Relaxed crystal structures

HfRe (Fd-3m), relaxed in r2SCAN:
{"group": "Fd-3m", "origin": 2, "cell": {"a": 6.489}, "sites": [["Hf", "8a", 0.125, 0.125, 0.125], ["Re", "8b", 0.375, 0.375, 0.375]]}

Hf2Re (I4/mmm), relaxed in PBEsol:
{"group": "I4/mmm", "cell": {"a": 3.289, "c": 10.325}, "sites": [["Re", "2a", 0, 0, 0], ["Hf", "4e", 0, 0, 0.3509]]}

HfRe (Pm-3m), relaxed in PBEsol:
{"group": "Pm-3m", "cell": {"a": 3.241}, "sites": [["Hf", "1a", 0, 0, 0], ["Re", "1b", 0.5, 0.5, 0.5]]}

HfRe2Si (Fm-3m), relaxed in r2SCAN:
{"group": "Fm-3m", "cell": {"a": 6.237}, "sites": [["Hf", "4a", 0, 0, 0], ["Si", "4b", 0.5, 0.5, 0.5], ["Re", "8c", 0.25, 0.25, 0.25]]}
